Relaxed structures from a DFT study of the bcc Mo(110) / 7.5 Cl atoms per nm² / CsCl-type NiAl(110) junction

They can include metastable forms and reference structures, such as a clean host or a free molecule. Learned potentials proposed many of the starting structures, and made any amorphous part.

The stack (Al31Cl5Mo45Ni31), relaxed in r2SCAN under constraints:
112
Lattice="8.3886 0 0 -2.7962 7.9089 0 0 0 37" pbc="T T F"
Mo 0.932 1.318 6.5
Mo 3.728 1.318 6.5
Mo 6.524 1.318 6.5
Mo 0 3.954 6.5
Mo 2.796 3.954 6.5
Mo 5.592 3.954 6.5
Mo -0.932 6.591 6.5
Mo 1.864 6.591 6.5
Mo 4.66 6.591 6.5
Mo 0 0 8.679
Mo 2.796 0 8.679
Mo 5.592 0 8.679
Mo -0.932 2.636 8.679
Mo 1.864 2.636 8.679
Mo 4.66 2.636 8.679
Mo -1.864 5.273 8.679
Mo 0.932 5.273 8.679
Mo 3.728 5.273 8.679
Mo 0.93 1.324 10.864
Mo 3.737 1.312 10.87
Mo 6.51 1.329 10.866
Mo 5.591 3.948 10.86
Mo -0.006 3.963 10.859
Mo 2.797 3.951 10.88
Mo -0.925 6.577 10.853
Mo 1.863 6.591 10.857
Mo 4.658 6.585 10.861
Mo 0.001 0.003 12.999
Mo 2.8 0.02 13.046
Mo 1.869 2.63 13.043
Mo 3.719 5.244 13.041
Mo 7.429 2.645 13.063
Mo 4.628 2.65 13.124
Mo 0.938 5.269 13.064
Mo 6.497 5.296 13.051
Mo 2.826 7.899 13.07
Mo -0.967 6.588 15.035
Mo 6.58 1.308 15.11
Mo 0.883 1.354 15.131
Mo 0.005 3.991 15.122
Mo 1.948 6.55 15.148
Mo 3.717 1.262 15.184
Mo 5.466 4.053 15.239
Mo 4.587 6.545 15.262
Mo 2.623 4.021 15.395
Cl 7.94 0.36 17.009
Cl 2.338 2.076 17.024
Cl 5.395 2.237 17.012
Cl -1.234 4.962 17.014
Cl 0.905 7.336 17.206
Al 3.781 5.328 17.74
Al 1.184 4.387 17.9
Ni 2.482 4.91 19.779
Al 1.582 7.403 19.773
Al -0.331 0.958 19.855
Al 3.341 2.41 19.874
Al 7.066 3.554 19.875
Ni 4.806 4.329 19.94
Al -2.132 6.26 19.877
Ni 3.933 6.842 19.929
Ni 2.046 0.33 20.038
Ni 5.661 1.58 19.968
Ni 0.983 2.978 19.985
Ni 0.136 5.484 20.023
Al 6.181 0.279 21.915
Ni 3.856 0.945 21.909
Al 5.236 2.933 21.925
Al 4.304 5.564 21.934
Al 1.517 1.621 21.961
Ni 7.575 2.266 21.986
Ni 2.901 3.619 21.975
Al 0.591 4.242 21.986
Ni 6.642 4.903 21.959
Ni 1.992 6.199 21.958
Al -0.335 6.879 21.955
Ni 5.705 7.541 21.982
Ni 1.986 0.292 23.999
Al 8.046 0.951 24.012
Ni 5.72 1.61 23.975
Al 3.392 2.267 23.987
Ni 1.066 2.93 24.026
Al 7.114 3.589 24.011
Ni 4.783 4.247 23.987
Al 2.456 4.911 24.019
Ni 0.124 5.57 24.011
Al 6.178 6.222 24.007
Ni 3.847 6.883 23.998
Al 1.523 7.546 23.986
Al 6.186 0.294 26.054
Ni 3.856 0.953 26.054
Al 1.525 1.612 26.054
Ni 7.584 2.271 26.054
Al 5.254 2.93 26.054
Ni 2.924 3.589 26.054
Al 0.593 4.249 26.054
Ni 6.652 4.908 26.054
Al 4.322 5.567 26.054
Ni 1.992 6.226 26.054
Al -0.339 6.885 26.054
Ni 5.72 7.544 26.054
Ni 1.992 0.294 28.109
Al 8.05 0.953 28.109
Ni 5.72 1.612 28.109
Al 3.39 2.271 28.109
Ni 1.059 2.93 28.109
Al 7.118 3.589 28.109
Ni 4.788 4.249 28.109
Al 2.458 4.908 28.109
Ni 0.127 5.567 28.109
Al 6.186 6.226 28.109
Ni 3.856 6.885 28.109
Al 1.525 7.544 28.109

The stack (Al32Cl5Mo45Ni32), relaxed in r2SCAN under constraints:
114
Lattice="8.3886 0 0 -2.7962 7.9089 0 0 0 37" pbc="T T F"
Mo 0.932 1.318 6.5
Mo 3.728 1.318 6.5
Mo 6.524 1.318 6.5
Mo 0 3.954 6.5
Mo 2.796 3.954 6.5
Mo 5.592 3.954 6.5
Mo -0.932 6.591 6.5
Mo 1.864 6.591 6.5
Mo 4.66 6.591 6.5
Mo 0 0 8.679
Mo 2.796 0 8.679
Mo 5.592 0 8.679
Mo -0.932 2.636 8.679
Mo 1.864 2.636 8.679
Mo 4.66 2.636 8.679
Mo -1.864 5.273 8.679
Mo 0.932 5.273 8.679
Mo 3.728 5.273 8.679
Mo 0.93 1.325 10.874
Mo 3.734 1.325 10.873
Mo 6.521 1.319 10.859
Mo 0.008 3.945 10.865
Mo 2.798 3.961 10.865
Mo 5.59 3.953 10.868
Mo -0.929 6.588 10.861
Mo 1.871 6.594 10.852
Mo 4.656 6.597 10.856
Mo 2.803 0.006 13.039
Mo 5.6 0.016 13.037
Mo 3.734 5.242 13.048
Mo 0.943 5.259 13.039
Mo 6.503 5.266 13.023
Mo 5.59 7.906 13.042
Mo 1.89 2.6 13.094
Mo 4.649 2.646 13.057
Mo 7.444 2.65 13.088
Mo 0.031 3.985 15.067
Mo -0.921 6.579 15.102
Mo 1.93 6.558 15.055
Mo 0.942 1.282 15.183
Mo 6.418 1.358 15.164
Mo 4.644 6.6 15.156
Mo 3.844 1.348 15.319
Mo 2.894 3.888 15.263
Mo 5.579 4.039 15.337
Cl 2.202 0.175 17.014
Cl 7.546 0.293 17.043
Cl 1.125 3.01 17.048
Cl -1.128 4.989 16.983
Cl 1.966 6.284 17.459
Al 5.354 2.37 17.654
Al 4.227 5.053 17.741
Ni 3.083 2.968 18.047
Ni 4.025 0.478 18.162
Ni 5.009 3.769 19.745
Ni 5.929 1.162 19.914
Al -0.104 0.441 20.002
Al -1.028 3.111 19.974
Al 2.655 4.381 20.035
Al -1.924 5.725 19.991
Ni 4.162 6.308 20.046
Al 3.592 1.776 20.086
Al 1.79 7.039 20.089
Ni 1.274 2.424 20.169
Ni -0.553 7.688 20.173
Ni 0.36 5.067 20.262
Al 5.495 2.444 22
Al 4.582 5.035 22.037
Al 3.636 7.712 22.021
Al 1.752 1.108 22.131
Ni -0.589 1.778 22.081
Ni 3.169 3.082 22.148
Ni -1.49 4.405 22.141
Ni 2.265 5.716 22.108
Ni -2.429 7.025 22.106
Ni 4.103 0.474 22.154
Al 0.837 3.733 22.153
Al -0.089 6.395 22.157
Al -0.11 0.449 24.142
Ni 5.957 1.111 24.116
Ni 5.034 3.74 24.112
Ni 4.09 6.38 24.116
Al 3.635 1.77 24.173
Ni 1.301 2.424 24.195
Al -1.034 3.079 24.155
Al 2.708 4.407 24.166
Ni 0.376 5.063 24.191
Al -1.97 5.72 24.162
Al 1.775 7.043 24.16
Ni -0.572 7.702 24.18
Ni 4.096 0.449 26.207
Al 1.766 1.108 26.207
Ni -0.564 1.767 26.207
Al 5.494 2.426 26.207
Ni 3.164 3.085 26.207
Al 0.834 3.744 26.207
Ni -1.496 4.404 26.207
Al 4.562 5.063 26.207
Ni 2.232 5.722 26.207
Al -0.098 6.381 26.207
Ni -2.428 7.04 26.207
Al 3.63 7.699 26.207
Al -0.098 0.449 28.262
Ni 5.96 1.108 28.262
Al 3.63 1.767 28.262
Ni 1.3 2.426 28.262
Al -1.03 3.085 28.262
Ni 5.028 3.744 28.262
Al 2.698 4.404 28.262
Ni 0.368 5.063 28.262
Al -1.962 5.722 28.262
Ni 4.096 6.381 28.262
Al 1.766 7.04 28.262
Ni -0.564 7.699 28.262

The stack (Al31Cl5Mo45Ni31), relaxed in r2SCAN under constraints:
112
Lattice="8.3886 0 0 -2.7962 7.9089 0 0 0 37" pbc="T T F"
Mo 0.932 1.318 6.5
Mo 3.728 1.318 6.5
Mo 6.524 1.318 6.5
Mo 0 3.954 6.5
Mo 2.796 3.954 6.5
Mo 5.592 3.954 6.5
Mo -0.932 6.591 6.5
Mo 1.864 6.591 6.5
Mo 4.66 6.591 6.5
Mo 0 0 8.679
Mo 2.796 0 8.679
Mo 5.592 0 8.679
Mo -0.932 2.636 8.679
Mo 1.864 2.636 8.679
Mo 4.66 2.636 8.679
Mo -1.864 5.273 8.679
Mo 0.932 5.273 8.679
Mo 3.728 5.273 8.679
Mo 0.933 1.317 10.86
Mo 3.722 1.326 10.87
Mo 6.528 1.319 10.875
Mo 2.809 3.942 10.867
Mo -0.001 3.954 10.86
Mo 5.59 3.957 10.86
Mo -0.948 6.601 10.858
Mo 1.87 6.589 10.868
Mo 4.669 6.587 10.857
Mo 7.443 2.621 13.044
Mo 0.932 5.266 12.991
Mo 2.791 7.905 13.032
Mo 2.813 0.003 13.051
Mo 8.384 0.008 13.089
Mo 4.684 2.604 13.109
Mo 1.86 2.654 13.077
Mo -1.834 5.259 13.054
Mo 3.751 5.255 13.073
Mo 2.766 3.998 15.108
Mo -0.921 6.542 15.06
Mo 1.919 6.563 15.126
Mo 4.684 6.608 15.131
Mo 3.756 1.307 15.173
Mo 0.874 1.364 15.18
Mo -0.011 3.904 15.231
Mo 5.74 3.877 15.244
Mo 6.656 1.243 15.347
Cl 5.023 0.208 17.016
Cl 4.053 3.147 16.991
Cl 1.373 4.934 17.032
Cl 5.981 5.692 17.017
Cl 1.976 0.589 17.247
Ni 7.323 2.834 17.33
Al 8.024 0.657 17.87
Ni 7.528 2.023 19.832
Al 5.178 2.671 19.948
Al 0.546 3.993 19.917
Al 6.073 0.026 20.028
Al 1.506 1.401 20.045
Al 4.249 5.336 20.012
Al -0.408 6.64 20.041
Ni 5.614 7.365 20.026
Ni 6.6 4.624 20.055
Ni 3.792 0.706 20.247
Ni 2.871 3.365 20.23
Ni 1.913 5.964 20.223
Al 7.979 0.735 22.041
Al 7.059 3.328 22.024
Al 6.122 5.98 22.035
Ni 1.905 0.054 22.13
Ni 5.662 1.373 22.117
Ni 0.985 2.702 22.126
Ni 4.745 4 22.113
Ni 0.06 5.294 22.118
Ni 3.805 6.66 22.134
Al 3.327 2.033 22.163
Al 2.404 4.669 22.159
Al 1.452 7.293 22.164
Ni 7.519 2.032 24.122
Ni 6.59 4.66 24.116
Ni 5.658 7.305 24.125
Al 6.126 0.059 24.166
Ni 3.783 0.709 24.202
Al 1.453 1.373 24.164
Al 5.197 2.688 24.162
Ni 2.868 3.35 24.2
Al 0.526 4.005 24.168
Al 4.271 5.327 24.161
Ni 1.933 5.985 24.193
Al -0.41 6.635 24.16
Ni 1.927 0.052 26.213
Al 7.985 0.711 26.213
Ni 5.655 1.37 26.213
Al 3.325 2.03 26.213
Ni 0.995 2.689 26.213
Al 7.053 3.348 26.213
Ni 4.723 4.007 26.213
Al 2.393 4.666 26.213
Ni 0.062 5.325 26.213
Al 6.121 5.984 26.213
Ni 3.791 6.643 26.213
Al 1.461 7.302 26.213
Al 6.121 0.052 28.268
Ni 3.791 0.711 28.268
Al 1.461 1.37 28.268
Ni 7.519 2.03 28.268
Al 5.189 2.689 28.268
Ni 2.859 3.348 28.268
Al 0.529 4.007 28.268
Ni 6.587 4.666 28.268
Al 4.257 5.325 28.268
Ni 1.927 5.984 28.268
Al -0.404 6.643 28.268
Ni 5.655 7.302 28.268

The stack (Al31Cl5Mo46Ni31), relaxed in r2SCAN under constraints:
113
Lattice="8.3886 0 0 -2.7962 7.9089 0 0 0 37" pbc="T T F"
Mo 0.932 1.318 6.5
Mo 3.728 1.318 6.5
Mo 6.524 1.318 6.5
Mo 0 3.954 6.5
Mo 2.796 3.954 6.5
Mo 5.592 3.954 6.5
Mo -0.932 6.591 6.5
Mo 1.864 6.591 6.5
Mo 4.66 6.591 6.5
Mo 0 0 8.679
Mo 2.796 0 8.679
Mo 5.592 0 8.679
Mo -0.932 2.636 8.679
Mo 1.864 2.636 8.679
Mo 4.66 2.636 8.679
Mo -1.864 5.273 8.679
Mo 0.932 5.273 8.679
Mo 3.728 5.273 8.679
Mo 0.932 1.319 10.874
Mo 3.719 1.318 10.876
Mo 6.523 1.319 10.866
Mo 0.005 3.955 10.866
Mo 2.789 3.96 10.86
Mo 5.592 3.959 10.861
Mo -0.94 6.582 10.856
Mo 1.872 6.583 10.865
Mo 4.662 6.587 10.859
Mo 2.837 0.01 13.048
Mo -1.858 5.269 13.009
Mo 2.8 7.888 13.032
Mo 7.445 2.628 13.06
Mo 1.826 2.653 13.088
Mo 4.631 2.653 13.052
Mo 0.914 5.272 13.057
Mo 3.711 5.279 13.065
Mo -2.786 7.903 13.056
Mo 3.739 1.343 15.082
Mo 6.536 1.341 15.081
Mo 0.999 1.261 15.207
Mo 5.542 4.027 15.19
Mo 2.66 4.072 15.228
Mo 4.711 6.515 15.172
Mo -0.898 6.596 15.198
Mo -0.149 3.993 15.298
Mo 1.859 6.534 15.287
Cl 4.999 0.471 17.013
Cl -0.442 2.053 16.974
Cl 2.55 2.323 16.982
Mo -1.703 5.658 17.369
Cl 5.321 3.604 17.562
Cl 4.521 6.713 17.604
Ni 0.096 7.331 17.574
Al 1.045 5.113 17.651
Al -1.386 7.23 19.739
Al -0.522 4.558 19.818
Al 5.113 0.637 19.926
Al 0.46 1.97 19.904
Al 4.167 3.274 19.929
Ni 1.835 3.987 19.924
Al 3.267 5.901 19.887
Ni 0.958 6.548 19.888
Ni 2.795 1.275 19.98
Ni 7.44 0.008 20.121
Ni 5.599 5.265 20.14
Ni 6.512 2.568 20.158
Ni 0.951 0.622 21.967
Ni 4.649 1.946 22.02
Al 2.323 2.62 21.951
Ni 0.008 3.294 21.991
Ni 3.731 4.602 21.992
Al 1.396 5.257 21.953
Ni -0.908 5.922 21.956
Al 5.136 6.577 22.044
Ni 2.795 7.221 22
Al 0.469 7.875 21.95
Al 7.001 1.295 22.069
Al 6.061 3.933 22.053
Ni 2.801 1.296 24.021
Al 0.476 1.956 24.039
Ni 1.858 3.934 24.026
Al -0.464 4.6 24.042
Al 3.255 5.908 24.05
Ni 0.93 6.568 24.026
Al -1.389 7.227 24.04
Al 5.124 0.632 24.053
Ni 6.526 2.619 24.084
Al 4.185 3.274 24.051
Ni 5.587 5.251 24.079
Ni 4.669 7.883 24.079
Ni 0.927 0.636 26.101
Al 6.986 1.295 26.101
Ni 4.655 1.954 26.101
Al 2.325 2.613 26.101
Ni -0.005 3.272 26.101
Al 6.054 3.931 26.101
Ni 3.723 4.59 26.101
Al 1.393 5.249 26.101
Ni -0.937 5.908 26.101
Al 5.122 6.567 26.101
Ni 2.791 7.226 26.101
Al 0.461 7.885 26.101
Al 5.122 0.636 28.155
Ni 2.791 1.295 28.155
Al 0.461 1.954 28.155
Ni 6.52 2.613 28.155
Al 4.189 3.272 28.155
Ni 1.859 3.931 28.155
Al -0.471 4.59 28.155
Ni 5.588 5.249 28.155
Al 3.257 5.908 28.155
Ni 0.927 6.567 28.155
Al -1.403 7.226 28.155
Ni 4.655 7.885 28.155

The stack (Al30Cl5Mo45Ni30), relaxed in r2SCAN under constraints:
110
Lattice="8.3886 0 0 -2.7962 7.9089 0 0 0 37" pbc="T T F"
Mo 0.932 1.318 6.5
Mo 3.728 1.318 6.5
Mo 6.524 1.318 6.5
Mo 0 3.954 6.5
Mo 2.796 3.954 6.5
Mo 5.592 3.954 6.5
Mo -0.932 6.591 6.5
Mo 1.864 6.591 6.5
Mo 4.66 6.591 6.5
Mo 0 0 8.679
Mo 2.796 0 8.679
Mo 5.592 0 8.679
Mo -0.932 2.636 8.679
Mo 1.864 2.636 8.679
Mo 4.66 2.636 8.679
Mo -1.864 5.273 8.679
Mo 0.932 5.273 8.679
Mo 3.728 5.273 8.679
Mo 0.926 1.324 10.865
Mo 3.739 1.311 10.867
Mo 6.522 1.317 10.863
Mo -0.006 3.958 10.858
Mo 2.788 3.958 10.867
Mo 5.593 3.955 10.86
Mo -0.932 6.591 10.862
Mo 1.863 6.591 10.862
Mo 4.664 6.588 10.873
Mo 1.876 2.627 13.035
Mo 0.004 0.004 13.065
Mo 2.786 0.025 13.057
Mo 4.627 2.635 13.05
Mo 7.455 2.629 13.068
Mo -1.865 5.275 13.059
Mo 0.941 5.274 13.069
Mo 3.73 5.273 13.063
Mo 2.817 7.892 13.083
Mo 3.785 1.282 15.14
Mo 6.469 1.372 15.128
Mo 0.026 3.931 15.116
Mo 5.64 3.985 15.123
Mo -0.946 6.533 15.129
Mo 1.796 6.621 15.131
Mo 0.935 1.343 15.195
Mo 2.775 3.945 15.196
Mo 4.694 6.561 15.201
Cl 7.758 0.546 17.063
Cl 2.574 2.174 17.078
Cl -1.244 4.752 17.097
Cl 3.038 5.688 17.055
Cl 0.421 7.251 18.931
Al -0.112 1.156 20.696
Al 3.638 2.495 20.729
Al -1.017 3.771 20.684
Al 2.735 5.076 20.737
Al 1.863 7.778 20.696
Al -2.024 6.391 20.779
Ni 2.217 0.474 20.865
Ni 5.967 1.833 20.936
Ni 1.308 3.121 20.892
Ni 5.048 4.422 20.934
Ni 0.36 5.765 20.858
Ni 4.104 7.075 20.938
Ni 4.094 1.133 22.821
Al 1.765 1.8 22.827
Al 0.838 4.444 22.824
Ni -1.48 5.098 22.849
Ni 2.227 6.429 22.82
Al -0.095 7.076 22.848
Al 6.438 0.492 22.877
Ni -0.565 2.468 22.872
Al 5.494 3.125 22.886
Ni 3.166 3.776 22.888
Al 4.56 5.749 22.886
Ni -2.422 7.736 22.851
Ni 2.219 0.479 24.893
Al -0.104 1.14 24.91
Ni 5.954 1.797 24.919
Al 3.618 2.448 24.905
Ni 1.289 3.118 24.891
Al -1.04 3.78 24.91
Ni 5.005 4.432 24.934
Al 2.68 5.1 24.904
Ni 0.353 5.752 24.894
Al -1.973 6.411 24.903
Ni 4.078 7.072 24.925
Al 1.751 7.73 24.897
Al 6.412 0.479 26.959
Ni 4.082 1.138 26.959
Al 1.752 1.798 26.959
Ni -0.578 2.457 26.959
Al 5.48 3.116 26.959
Ni 3.15 3.775 26.959
Al 0.82 4.434 26.959
Ni -1.51 5.093 26.959
Al 4.548 5.752 26.959
Ni 2.218 6.411 26.959
Al -0.112 7.07 26.959
Ni -2.442 7.729 26.959
Ni 2.218 0.479 29.014
Al -0.112 1.138 29.014
Ni 5.946 1.798 29.014
Al 3.616 2.457 29.014
Ni 1.286 3.116 29.014
Al -1.044 3.775 29.014
Ni 5.014 4.434 29.014
Al 2.684 5.093 29.014
Ni 0.354 5.752 29.014
Al -1.976 6.411 29.014
Ni 4.082 7.07 29.014
Al 1.752 7.729 29.014
